Relaxed structures from a DFT study of Zr substituting for Ni at the Σ5 (310)[001] symmetric tilt grain boundary in CsCl-type NiAl

They can include metastable forms and reference structures, such as a clean host or a free molecule. Learned potentials proposed many of the starting structures, and made any amorphous part.

A periodic cell (Al84Ni83Zr), relaxed in r2SCAN with the first 24 atoms held:
168
Lattice="8.5913 0 0 0 9.056 0 0 0 26.1439" pbc="T T T"
Ni 0 1.01 0
Ni 2.864 1.01 0
Ni 5.728 1.01 0
Al 1.432 5.395 0
Al 4.296 5.395 0
Al 7.159 5.395 0
Ni 0 7.196 1.179
Ni 2.864 7.196 1.179
Ni 5.728 7.196 1.179
Al 1.432 2.71 1.275
Al 4.296 2.71 1.275
Al 7.159 2.71 1.275
Al 1.432 0.002 1.853
Al 4.296 0.002 1.853
Al 7.159 0.002 1.853
Al 1.432 0.002 24.291
Al 4.296 0.002 24.291
Al 7.159 0.002 24.291
Al 1.432 2.71 24.869
Al 4.296 2.71 24.869
Al 7.159 2.71 24.869
Ni 0 7.196 24.965
Ni 2.864 7.196 24.965
Ni 5.728 7.196 24.965
Ni 0 4.571 1.989
Ni 2.864 4.572 1.995
Ni 5.727 4.573 1.995
Ni 0 1.765 2.95
Al 1.431 6.334 2.904
Al 4.296 6.336 2.904
Al 7.161 6.334 2.904
Ni 2.863 1.767 2.951
Ni 5.728 1.767 2.952
Ni 0.001 8.161 3.727
Ni 2.862 8.164 3.73
Ni 5.731 8.164 3.73
Al 1.429 3.622 3.827
Al 4.296 3.622 3.826
Al 7.163 3.622 3.827
Al 1.428 0.883 4.704
Al 4.296 0.885 4.703
Al 7.165 0.883 4.704
Ni 0.002 5.427 4.71
Ni 2.862 5.428 4.713
Ni 5.732 5.428 4.713
Ni 0.002 2.692 5.636
Ni 2.858 2.696 5.626
Ni 5.737 2.696 5.625
Al 1.428 7.245 5.574
Al 4.297 7.247 5.564
Al 7.166 7.245 5.574
Al 1.43 4.51 6.514
Al 4.298 4.503 6.505
Al 7.165 4.509 6.515
Ni 0.002 9.043 6.489
Ni 2.859 9.04 6.473
Ni 5.736 9.04 6.474
Al 1.435 1.779 7.421
Al 4.298 1.791 7.393
Al 7.16 1.778 7.422
Ni 0.001 6.331 7.399
Ni 2.87 6.319 7.366
Ni 5.725 6.319 7.366
Al 4.298 8.145 8.25
Ni 0.002 3.586 8.323
Ni 2.869 3.585 8.316
Ni 5.727 3.585 8.316
Al 1.437 8.142 8.278
Al 7.16 8.142 8.278
Ni 0.003 0.902 9.239
Ni 2.921 0.902 9.211
Ni 5.675 0.9 9.211
Al 1.437 5.399 9.201
Al 4.298 5.361 9.198
Al 7.16 5.4 9.201
Ni 2.921 7.208 9.995
Ni 5.677 7.209 9.994
Al 1.45 2.698 10.122
Al 7.147 2.697 10.122
Ni 0.004 7.253 10.093
Al 4.299 2.692 10.166
Al 1.56 9.036 10.922
Al 7.038 9.036 10.923
Ni 0.003 4.469 11.045
Ni 2.854 4.45 11.078
Ni 5.745 4.45 11.078
Al 4.299 9.014 11.14
Ni 0.003 1.814 11.832
Al 1.473 6.347 11.781
Al 4.3 6.331 11.787
Al 7.125 6.348 11.781
Ni 2.846 1.791 11.886
Ni 5.751 1.79 11.887
Al 1.415 3.587 13.073
Al 4.3 3.6 13.073
Al 7.184 3.587 13.073
Ni 2.914 8.077 13.07
Ni 5.685 8.079 13.072
Zr 0.005 8.516 13.072
Ni 0.004 1.813 14.316
Ni 2.847 1.791 14.261
Ni 5.753 1.791 14.262
Al 1.475 6.348 14.366
Al 4.3 6.332 14.359
Al 7.126 6.349 14.366
Al 4.299 9.014 15.004
Ni 0.004 4.469 15.1
Ni 2.855 4.451 15.068
Ni 5.746 4.45 15.068
Al 1.561 9.036 15.224
Al 7.039 9.036 15.224
Al 1.451 2.699 16.025
Al 4.3 2.692 15.981
Al 7.149 2.699 16.025
Ni 0.005 7.254 16.053
Ni 2.921 7.208 16.153
Ni 5.677 7.209 16.153
Ni 0.004 0.904 16.909
Ni 2.922 0.901 16.935
Ni 5.676 0.901 16.935
Al 1.438 5.4 16.945
Al 4.299 5.362 16.948
Al 7.16 5.401 16.945
Ni 0.003 3.588 17.823
Ni 2.87 3.586 17.83
Ni 5.728 3.586 17.831
Al 1.437 8.141 17.868
Al 4.298 8.144 17.896
Al 7.161 8.141 17.867
Al 1.437 1.779 18.724
Al 7.161 1.779 18.724
Ni 0.002 6.331 18.747
Al 4.298 1.792 18.752
Ni 2.87 6.318 18.781
Ni 5.726 6.319 18.78
Al 1.43 4.51 19.631
Al 4.298 4.504 19.641
Al 7.165 4.51 19.631
Ni 0.002 9.043 19.657
Ni 2.859 9.04 19.672
Ni 5.736 9.04 19.672
Ni 0.002 2.693 20.509
Ni 2.858 2.697 20.519
Ni 5.737 2.696 20.518
Al 1.429 7.245 20.571
Al 4.297 7.246 20.581
Al 7.166 7.245 20.571
Al 1.429 0.884 21.441
Al 4.297 0.886 21.442
Al 7.165 0.884 21.441
Ni 0.002 5.427 21.434
Ni 2.861 5.428 21.431
Ni 5.732 5.428 21.431
Al 1.43 3.622 22.318
Al 4.297 3.622 22.318
Al 7.163 3.622 22.317
Ni 0.001 8.162 22.417
Ni 2.862 8.165 22.414
Ni 5.731 8.165 22.414
Ni 0 1.766 23.194
Ni 2.863 1.767 23.193
Ni 5.729 1.767 23.192
Al 1.432 6.334 23.241
Al 4.296 6.335 23.24
Al 7.161 6.334 23.24
Ni 2.864 4.573 24.149
Ni 5.728 4.573 24.149
Ni 0.001 4.572 24.155

A periodic cell (Al84Ni83Zr), relaxed in r2SCAN with the first 24 atoms held:
168
Lattice="8.5913 0 0 0 9.056 0 0 0 26.1439" pbc="T T T"
Ni 0 1.01 0
Ni 2.864 1.01 0
Ni 5.728 1.01 0
Al 1.432 5.395 0
Al 4.296 5.395 0
Al 7.159 5.395 0
Ni 0 7.196 1.179
Ni 2.864 7.196 1.179
Ni 5.728 7.196 1.179
Al 1.432 2.71 1.275
Al 4.296 2.71 1.275
Al 7.159 2.71 1.275
Al 1.432 0.002 1.853
Al 4.296 0.002 1.853
Al 7.159 0.002 1.853
Al 1.432 0.002 24.291
Al 4.296 0.002 24.291
Al 7.159 0.002 24.291
Al 1.432 2.71 24.869
Al 4.296 2.71 24.869
Al 7.159 2.71 24.869
Ni 0 7.196 24.965
Ni 2.864 7.196 24.965
Ni 5.728 7.196 24.965
Ni 0 4.558 1.996
Ni 2.864 4.557 2.002
Ni 5.729 4.557 2.002
Ni 0 1.741 2.949
Al 1.433 6.31 2.899
Al 4.296 6.31 2.899
Al 7.16 6.31 2.899
Ni 2.863 1.744 2.952
Ni 5.728 1.744 2.952
Ni 0.001 8.128 3.726
Ni 2.864 8.131 3.725
Ni 5.73 8.131 3.725
Al 1.431 3.581 3.831
Al 4.297 3.582 3.832
Al 7.163 3.581 3.831
Al 1.43 0.833 4.702
Al 4.297 0.834 4.7
Al 7.164 0.833 4.702
Ni 0.002 5.378 4.708
Ni 2.863 5.379 4.714
Ni 5.731 5.379 4.713
Ni 0.003 2.622 5.636
Ni 2.858 2.622 5.63
Ni 5.737 2.622 5.629
Al 1.432 7.186 5.562
Al 4.298 7.188 5.557
Al 7.164 7.186 5.562
Al 1.432 4.426 6.508
Al 4.299 4.421 6.504
Al 7.164 4.426 6.508
Ni 0.002 8.964 6.487
Ni 2.862 8.967 6.469
Ni 5.735 8.967 6.469
Ni 2.867 6.233 7.347
Ni 5.73 6.234 7.347
Al 1.43 1.681 7.427
Al 4.299 1.695 7.403
Al 7.167 1.681 7.427
Ni 0.002 6.239 7.36
Al 4.299 8.048 8.242
Ni 0.003 3.487 8.318
Ni 2.863 3.477 8.316
Ni 5.735 3.475 8.317
Al 1.437 8.036 8.265
Al 7.161 8.037 8.266
Ni 2.902 0.779 9.228
Ni 5.696 0.778 9.229
Al 1.436 5.281 9.184
Al 4.3 5.258 9.173
Al 7.162 5.281 9.184
Ni 0.004 0.75 9.285
Ni 0.005 7.09 10.047
Ni 2.918 7.087 9.976
Ni 5.683 7.089 9.976
Al 1.444 2.57 10.109
Al 4.3 2.58 10.135
Al 7.157 2.568 10.112
Al 1.556 8.799 10.97
Al 7.045 8.8 10.973
Ni 0.004 4.304 11.077
Ni 2.872 4.334 11.064
Ni 5.729 4.333 11.065
Al 4.3 8.921 11.116
Al 1.48 6.217 11.759
Al 4.301 6.25 11.765
Al 7.12 6.217 11.759
Ni 2.849 1.706 11.877
Ni 5.751 1.706 11.88
Zr 0.01 1.485 12.4
Ni 0.004 7.896 12.827
Ni 2.818 8.137 13.039
Ni 5.78 8.132 13.038
Al 4.3 3.615 13.086
Al 1.496 3.832 13.182
Al 7.104 3.828 13.18
Ni 2.777 1.991 14.264
Ni 5.82 1.992 14.266
Al 1.426 6.442 14.324
Al 7.174 6.441 14.324
Al 4.299 6.489 14.305
Ni 0.001 2.227 14.591
Al 4.299 0.145 14.844
Al 1.383 0.108 14.886
Al 7.213 0.108 14.884
Ni 2.909 4.64 15.121
Ni 5.69 4.641 15.12
Ni 0.003 4.628 15.227
Al 4.298 2.806 15.986
Ni 2.858 7.419 15.982
Ni 5.74 7.419 15.982
Al 1.554 2.874 16.134
Al 7.042 2.876 16.136
Ni 0.003 7.359 16.054
Ni 2.876 0.941 16.796
Ni 5.72 0.941 16.796
Ni 0.002 0.999 16.856
Al 4.298 5.579 16.936
Al 1.461 5.558 16.96
Al 7.136 5.558 16.961
Ni 0.003 3.705 17.826
Al 4.298 8.239 17.798
Al 1.435 8.251 17.807
Al 7.16 8.251 17.808
Ni 2.925 3.749 17.868
Ni 5.67 3.749 17.87
Al 1.453 1.866 18.687
Al 4.297 1.853 18.663
Al 7.143 1.866 18.688
Ni 0.002 6.434 18.766
Ni 2.871 6.449 18.774
Ni 5.723 6.448 18.775
Ni 0.002 0.071 19.605
Ni 2.87 0.057 19.608
Ni 5.724 0.057 19.608
Al 1.437 4.601 19.632
Al 7.158 4.601 19.632
Al 4.297 4.623 19.668
Ni 0.002 2.761 20.468
Ni 2.876 2.756 20.483
Ni 5.718 2.755 20.482
Al 1.431 7.327 20.564
Al 4.297 7.326 20.574
Al 7.162 7.327 20.564
Al 1.434 0.938 21.407
Al 4.296 0.933 21.41
Al 7.159 0.938 21.406
Ni 0.001 5.489 21.427
Ni 2.858 5.494 21.449
Ni 5.734 5.495 21.449
Al 1.431 3.655 22.302
Al 4.296 3.657 22.311
Al 7.161 3.655 22.302
Ni 0 8.21 22.408
Ni 2.862 8.204 22.416
Ni 5.73 8.205 22.416
Ni 0 1.789 23.178
Ni 2.863 1.789 23.177
Ni 5.729 1.788 23.177
Al 1.428 6.364 23.238
Al 4.296 6.364 23.241
Al 7.164 6.364 23.238
Ni 0 4.582 24.144
Ni 2.862 4.585 24.146
Ni 5.729 4.584 24.146

A periodic cell (Al84Ni83Zr), relaxed in r2SCAN with the first 24 atoms held:
168
Lattice="8.5913 0 0 0 9.056 0 0 0 26.1439" pbc="T T T"
Ni 0 1.01 0
Ni 2.864 1.01 0
Ni 5.728 1.01 0
Al 1.432 5.395 0
Al 4.296 5.395 0
Al 7.159 5.395 0
Ni 0 7.196 1.179
Ni 2.864 7.196 1.179
Ni 5.728 7.196 1.179
Al 1.432 2.71 1.275
Al 4.296 2.71 1.275
Al 7.159 2.71 1.275
Al 1.432 0.002 1.853
Al 4.296 0.002 1.853
Al 7.159 0.002 1.853
Al 1.432 0.002 24.291
Al 4.296 0.002 24.291
Al 7.159 0.002 24.291
Al 1.432 2.71 24.869
Al 4.296 2.71 24.869
Al 7.159 2.71 24.869
Ni 0 7.196 24.965
Ni 2.864 7.196 24.965
Ni 5.728 7.196 24.965
Ni 0 4.586 2
Ni 2.865 4.585 2.004
Ni 5.727 4.585 2.004
Al 1.434 6.363 2.918
Al 4.296 6.364 2.924
Al 7.158 6.363 2.918
Ni 0 1.79 2.954
Ni 2.865 1.797 2.965
Ni 5.726 1.797 2.965
Ni 0.001 8.201 3.74
Ni 2.863 8.208 3.74
Ni 5.73 8.208 3.739
Al 1.429 3.663 3.845
Al 4.296 3.664 3.849
Al 7.163 3.663 3.844
Al 1.424 0.948 4.722
Al 4.296 0.944 4.734
Al 7.168 0.948 4.722
Ni 0.002 5.485 4.725
Ni 2.858 5.488 4.741
Ni 5.736 5.487 4.74
Al 1.428 7.317 5.601
Al 4.297 7.325 5.595
Al 7.165 7.317 5.601
Ni 0.001 2.771 5.672
Ni 2.852 2.767 5.663
Ni 5.742 2.767 5.663
Ni 0 0.072 6.514
Ni 2.825 0.09 6.501
Ni 5.768 0.09 6.5
Al 4.297 4.605 6.537
Al 1.422 4.602 6.556
Al 7.172 4.602 6.556
Ni 0 6.439 7.434
Ni 2.854 6.431 7.423
Ni 5.74 6.43 7.424
Al 1.42 1.888 7.487
Al 4.297 1.888 7.452
Al 7.174 1.888 7.488
Al 4.298 8.31 8.213
Ni 2.869 3.711 8.336
Ni 5.725 3.709 8.335
Al 1.411 8.277 8.335
Al 7.183 8.277 8.335
Ni 0.001 3.745 8.426
Ni 2.887 1.018 9.323
Ni 5.707 1.019 9.323
Al 4.298 5.517 9.261
Al 1.461 5.561 9.292
Al 7.133 5.561 9.292
Ni 0.002 0.99 9.364
Ni 2.969 7.488 9.971
Ni 5.626 7.491 9.972
Al 4.298 2.852 10.149
Al 1.472 2.819 10.165
Al 7.122 2.819 10.166
Ni 0.003 7.428 10.198
Al 4.296 0.108 11.245
Al 1.456 0.173 11.23
Al 7.139 0.173 11.229
Ni 2.912 4.561 11.234
Ni 5.684 4.561 11.237
Zr 0.003 4.739 11.691
Al 4.298 6.508 11.781
Al 1.73 6.716 11.762
Al 6.866 6.716 11.762
Ni 0.003 1.994 11.932
Ni 2.919 1.959 11.896
Ni 5.675 1.958 11.898
Ni 0.003 7.988 13.009
Al 4.299 3.615 13.195
Ni 2.956 8.174 13.198
Ni 5.64 8.18 13.193
Al 1.625 3.372 13.378
Al 6.975 3.373 13.378
Al 1.427 6.15 14.228
Al 7.174 6.148 14.227
Ni 0.004 1.648 14.28
Ni 2.948 1.623 14.316
Ni 5.653 1.624 14.318
Al 4.3 6.245 14.338
Ni 0.005 4.327 15.013
Al 1.419 8.886 15.002
Al 7.179 8.885 15.001
Al 4.3 8.865 15.143
Ni 2.924 4.379 15.212
Ni 5.675 4.379 15.212
Al 1.45 2.564 16.025
Al 7.15 2.565 16.026
Ni 0.004 7.113 16.018
Ni 2.807 7.095 16.041
Ni 5.793 7.094 16.041
Al 4.299 2.565 16.073
Ni 2.848 0.74 16.889
Ni 5.751 0.741 16.889
Ni 0.003 0.76 16.854
Al 1.411 5.299 16.935
Al 7.188 5.299 16.935
Al 4.299 5.343 16.997
Ni 0.004 3.5 17.81
Ni 2.864 3.517 17.844
Ni 5.733 3.517 17.843
Al 1.419 8.034 17.827
Al 4.299 8.024 17.828
Al 7.179 8.034 17.827
Al 1.429 1.692 18.7
Al 4.298 1.687 18.706
Al 7.168 1.693 18.7
Ni 0.002 6.245 18.777
Ni 2.848 6.258 18.775
Ni 5.749 6.258 18.775
Al 1.427 4.439 19.633
Al 7.169 4.438 19.633
Al 4.298 4.451 19.642
Ni 0.002 8.963 19.634
Ni 2.86 8.959 19.619
Ni 5.736 8.96 19.619
Ni 0.002 2.622 20.503
Ni 2.862 2.632 20.486
Ni 5.733 2.631 20.486
Al 1.43 7.195 20.573
Al 4.297 7.196 20.565
Al 7.164 7.195 20.573
Al 1.436 0.832 21.42
Al 4.297 0.833 21.414
Al 7.158 0.833 21.42
Ni 0.002 5.384 21.437
Ni 2.863 5.39 21.435
Ni 5.731 5.39 21.435
Al 1.435 3.582 22.306
Al 4.297 3.583 22.302
Al 7.159 3.583 22.306
Ni 0.001 8.136 22.413
Ni 2.865 8.134 22.411
Ni 5.728 8.134 22.411
Ni 0 1.742 23.181
Ni 2.866 1.743 23.177
Ni 5.726 1.743 23.176
Al 1.433 6.315 23.242
Al 4.296 6.315 23.24
Al 7.16 6.315 23.242
Ni 0.001 4.557 24.139
Ni 2.866 4.558 24.144
Ni 5.727 4.559 24.144

A periodic cell (Al84Ni83Zr), relaxed in r2SCAN with the first 24 atoms held:
168
Lattice="8.5913 0 0 0 9.056 0 0 0 26.1439" pbc="T T T"
Ni 0 1.01 0
Ni 2.864 1.01 0
Ni 5.728 1.01 0
Al 1.432 5.395 0
Al 4.296 5.395 0
Al 7.159 5.395 0
Ni 0 7.196 1.179
Ni 2.864 7.196 1.179
Ni 5.728 7.196 1.179
Al 1.432 2.71 1.275
Al 4.296 2.71 1.275
Al 7.159 2.71 1.275
Al 1.432 0.002 1.853
Al 4.296 0.002 1.853
Al 7.159 0.002 1.853
Al 1.432 0.002 24.291
Al 4.296 0.002 24.291
Al 7.159 0.002 24.291
Al 1.432 2.71 24.869
Al 4.296 2.71 24.869
Al 7.159 2.71 24.869
Ni 0 7.196 24.965
Ni 2.864 7.196 24.965
Ni 5.728 7.196 24.965
Ni 0 4.578 1.997
Ni 2.86 4.584 2
Ni 5.732 4.584 2
Al 1.427 6.364 2.902
Al 4.296 6.363 2.896
Al 7.165 6.364 2.902
Ni 0 1.789 2.962
Ni 2.853 1.794 2.957
Ni 5.739 1.793 2.957
Ni 0.001 8.21 3.725
Ni 2.854 8.208 3.725
Ni 5.738 8.208 3.725
Al 1.427 3.655 3.843
Al 4.297 3.66 3.825
Al 7.165 3.655 3.843
Al 1.425 0.941 4.739
Al 7.167 0.941 4.739
Al 4.296 0.954 4.694
Ni 0.001 5.498 4.708
Ni 2.856 5.489 4.687
Ni 5.737 5.49 4.687
Al 4.296 7.314 5.542
Al 1.424 7.334 5.578
Al 7.169 7.333 5.578
Ni 0 2.764 5.681
Ni 2.88 2.764 5.66
Ni 5.714 2.762 5.66
Ni 2.922 0.06 6.468
Ni 5.67 0.059 6.468
Al 1.425 4.63 6.505
Al 4.298 4.596 6.477
Al 7.168 4.63 6.505
Ni 0.001 0.107 6.575
Ni 2.904 6.422 7.337
Ni 5.688 6.422 7.335
Al 4.297 1.842 7.514
Al 1.505 1.896 7.453
Al 7.088 1.896 7.454
Ni 0.002 6.479 7.453
Al 1.559 8.26 8.227
Al 7.034 8.259 8.226
Ni 0 3.773 8.307
Ni 2.871 3.803 8.28
Ni 5.724 3.804 8.282
Al 4.298 8.253 8.387
Ni 0.001 1.131 9.132
Al 4.297 5.601 9.223
Al 1.43 5.622 9.254
Al 7.164 5.621 9.254
Ni 2.831 0.866 9.514
Ni 5.765 0.863 9.518
Al 4.297 2.825 9.99
Al 1.479 2.856 10.058
Al 7.117 2.852 10.065
Ni 2.869 7.4 10.261
Ni 5.727 7.399 10.263
Zr 0 8.106 10.461
Ni 0.004 4.599 11.04
Ni 2.904 4.612 11.012
Ni 5.689 4.611 11.012
Al 4.297 0.109 11.53
Ni 0.011 2.042 11.693
Ni 2.98 2.183 11.819
Ni 5.608 2.183 11.822
Al 4.298 6.38 11.901
Al 1.491 6.318 11.951
Al 7.106 6.312 11.951
Al 1.561 0.451 12.443
Al 7.041 0.463 12.445
Al 1.423 3.574 13.11
Al 7.176 3.57 13.107
Al 4.298 3.662 13.184
Ni 0.001 7.801 13.362
Ni 2.948 7.826 13.375
Ni 5.656 7.828 13.37
Ni 0.006 1.605 14.184
Ni 2.887 1.619 14.221
Ni 5.714 1.62 14.224
Al 1.462 6.122 14.491
Al 4.302 6.112 14.484
Al 7.139 6.121 14.491
Ni 0.005 4.27 15.141
Al 1.452 8.861 15.135
Al 4.301 8.875 15.129
Al 7.148 8.861 15.135
Ni 2.866 4.259 15.179
Ni 5.734 4.257 15.179
Al 1.433 2.509 16.005
Al 4.3 2.512 16.034
Al 7.168 2.51 16.005
Ni 0.004 7.117 16.122
Ni 2.885 7.108 16.176
Ni 5.716 7.108 16.176
Ni 0.004 0.744 16.904
Ni 2.867 0.742 16.921
Ni 5.733 0.743 16.921
Al 1.432 5.258 17.009
Al 4.299 5.252 17.018
Al 7.167 5.258 17.009
Ni 0.004 3.439 17.83
Ni 2.859 3.439 17.838
Ni 5.739 3.439 17.838
Al 1.43 8.026 17.9
Al 4.3 8.031 17.916
Al 7.169 8.026 17.901
Al 1.43 1.659 18.735
Al 4.299 1.663 18.741
Al 7.168 1.659 18.736
Ni 0.003 6.228 18.809
Ni 2.864 6.228 18.818
Ni 5.733 6.228 18.818
Al 1.431 4.407 19.646
Al 4.298 4.406 19.647
Al 7.165 4.407 19.646
Ni 0.003 8.943 19.702
Ni 2.861 8.948 19.697
Ni 5.735 8.948 19.696
Ni 0.003 2.605 20.518
Ni 2.863 2.607 20.513
Ni 5.733 2.607 20.512
Al 1.433 7.169 20.601
Al 4.298 7.171 20.602
Al 7.163 7.169 20.601
Ni 0.002 5.362 21.448
Ni 2.864 5.364 21.443
Ni 5.731 5.364 21.443
Al 1.433 0.824 21.457
Al 4.297 0.825 21.453
Al 7.161 0.824 21.457
Al 1.434 3.572 22.317
Al 4.297 3.572 22.315
Al 7.16 3.572 22.317
Ni 0.001 8.121 22.427
Ni 2.865 8.122 22.428
Ni 5.728 8.122 22.428
Ni 0 1.74 23.198
Ni 2.865 1.74 23.196
Ni 5.727 1.74 23.195
Al 1.433 6.302 23.252
Al 4.296 6.302 23.251
Al 7.16 6.302 23.252
Ni 0.001 4.553 24.149
Ni 2.865 4.553 24.147
Ni 5.727 4.553 24.147

A slab (Al84Ni83Zr, net moment 1.6 μB), relaxed in r2SCAN with the first 24 atoms held:
168
Lattice="8.5913 0 0 0 9.056 0 0 0 38.56" pbc="T T F"
Al 1.433 8.987 15.665
Al 4.297 8.987 15.665
Al 7.16 8.987 15.665
Al 1.433 2.622 16.239
Al 4.297 2.622 16.239
Al 7.16 2.622 16.239
Ni 0.001 7.125 16.329
Ni 2.865 7.125 16.329
Ni 5.728 7.125 16.329
Ni 0.001 0.925 17.533
Ni 2.865 0.925 17.533
Ni 5.728 0.925 17.533
Al 1.433 5.325 17.505
Al 4.297 5.325 17.505
Al 7.16 5.325 17.505
Ni 0.001 7.131 18.692
Ni 2.865 7.131 18.692
Ni 5.728 7.131 18.692
Al 1.433 2.632 18.786
Al 4.297 2.632 18.786
Al 7.16 2.632 18.786
Al 1.433 8.985 19.389
Al 4.297 8.985 19.389
Al 7.16 8.985 19.389
Zr 0.001 4.978 6.042
Al 1.429 8.823 6.49
Al 4.299 8.789 6.497
Al 7.167 8.822 6.489
Ni 2.753 4.55 6.633
Ni 5.845 4.55 6.635
Al 1.419 2.689 7.217
Al 4.298 2.726 7.209
Al 7.177 2.688 7.217
Ni 0.002 7.144 7.403
Ni 2.827 7.105 7.367
Ni 5.769 7.105 7.367
Ni 2.876 0.859 8.111
Ni 5.721 0.859 8.111
Ni 0.002 0.848 8.158
Al 4.298 5.371 8.286
Al 1.442 5.365 8.404
Al 7.154 5.365 8.406
Al 4.298 8.057 9.143
Ni 0.003 3.498 9.152
Ni 2.888 3.496 9.197
Ni 5.708 3.497 9.198
Al 1.455 8.08 9.177
Al 7.141 8.08 9.177
Al 1.444 1.693 10.009
Al 4.298 1.676 10.009
Al 7.152 1.693 10.009
Ni 0.002 6.304 10.181
Ni 2.882 6.28 10.161
Ni 5.713 6.28 10.162
Al 1.432 4.432 10.986
Al 4.298 4.431 10.982
Al 7.163 4.431 10.987
Ni 0.002 8.96 10.988
Ni 2.876 8.957 10.996
Ni 5.72 8.956 10.996
Ni 0.003 2.596 11.816
Ni 2.867 2.597 11.834
Ni 5.729 2.597 11.834
Al 1.44 7.182 11.944
Al 4.297 7.181 11.949
Al 7.155 7.181 11.945
Al 1.433 0.807 12.773
Al 4.297 0.807 12.78
Al 7.162 0.807 12.773
Ni 2.865 5.348 12.797
Ni 5.729 5.349 12.797
Ni 0.002 5.355 12.8
Al 1.43 3.535 13.658
Al 4.297 3.535 13.661
Al 7.165 3.534 13.657
Ni 0.002 8.098 13.777
Ni 2.865 8.099 13.781
Ni 5.729 8.099 13.781
Ni 0.001 1.688 14.536
Ni 2.862 1.692 14.534
Ni 5.731 1.692 14.534
Al 1.433 6.257 14.606
Al 4.297 6.257 14.605
Al 7.16 6.257 14.606
Ni 0.001 4.484 15.5
Ni 2.865 4.483 15.501
Ni 5.729 4.483 15.5
Ni 0.001 4.506 19.5
Ni 2.865 4.506 19.498
Ni 5.729 4.506 19.499
Al 1.433 6.27 20.427
Al 4.297 6.27 20.427
Al 7.161 6.27 20.427
Ni 0.001 1.698 20.486
Ni 2.865 1.699 20.488
Ni 5.728 1.698 20.488
Al 1.433 3.562 21.346
Al 4.297 3.563 21.346
Al 7.161 3.562 21.346
Ni 0.002 8.091 21.275
Ni 2.865 8.091 21.275
Ni 5.729 8.091 21.275
Ni 0.002 5.37 22.234
Ni 2.866 5.371 22.235
Ni 5.73 5.371 22.235
Al 1.433 0.814 22.254
Al 4.297 0.814 22.254
Al 7.161 0.814 22.254
Ni 0.002 2.644 23.15
Ni 2.866 2.645 23.15
Ni 5.73 2.645 23.15
Al 1.434 7.18 23.131
Al 4.298 7.18 23.131
Al 7.162 7.18 23.131
Al 1.434 4.463 24.048
Al 4.298 4.463 24.048
Al 7.162 4.463 24.048
Ni 0.003 8.975 24.059
Ni 2.866 8.975 24.059
Ni 5.73 8.975 24.059
Al 1.435 1.743 24.945
Al 4.299 1.743 24.945
Al 7.162 1.743 24.945
Ni 0.003 6.265 24.961
Ni 2.867 6.265 24.962
Ni 5.73 6.265 24.962
Ni 0.003 3.556 25.851
Ni 2.867 3.556 25.85
Ni 5.731 3.556 25.85
Al 1.435 8.072 25.861
Al 4.299 8.072 25.861
Al 7.163 8.072 25.861
Ni 0.003 0.859 26.746
Ni 2.867 0.859 26.746
Ni 5.731 0.859 26.746
Al 1.435 5.347 26.796
Al 4.299 5.347 26.796
Al 7.163 5.347 26.796
Al 1.436 2.677 27.666
Al 4.299 2.677 27.666
Al 7.163 2.677 27.666
Ni 0.004 7.143 27.661
Ni 2.868 7.143 27.661
Ni 5.731 7.143 27.661
Al 1.436 8.982 28.52
Al 4.299 8.982 28.52
Al 7.163 8.982 28.52
Ni 0.004 4.466 28.676
Ni 2.868 4.467 28.676
Ni 5.731 4.467 28.676
Ni 0.004 1.724 29.398
Ni 2.867 1.724 29.398
Ni 5.731 1.724 29.398
Al 1.436 6.288 29.569
Al 4.3 6.288 29.569
Al 7.163 6.288 29.569
Ni 0.004 8.129 30.23
Ni 2.868 8.129 30.23
Ni 5.731 8.129 30.23
Al 1.436 3.506 30.442
Al 4.3 3.506 30.442
Al 7.163 3.506 30.442
Al 1.436 0.707 31.291
Al 4.3 0.707 31.291
Al 7.163 0.707 31.291
Ni 0.004 2.457 32.029
Ni 2.868 2.457 32.029
Ni 5.732 2.457 32.029
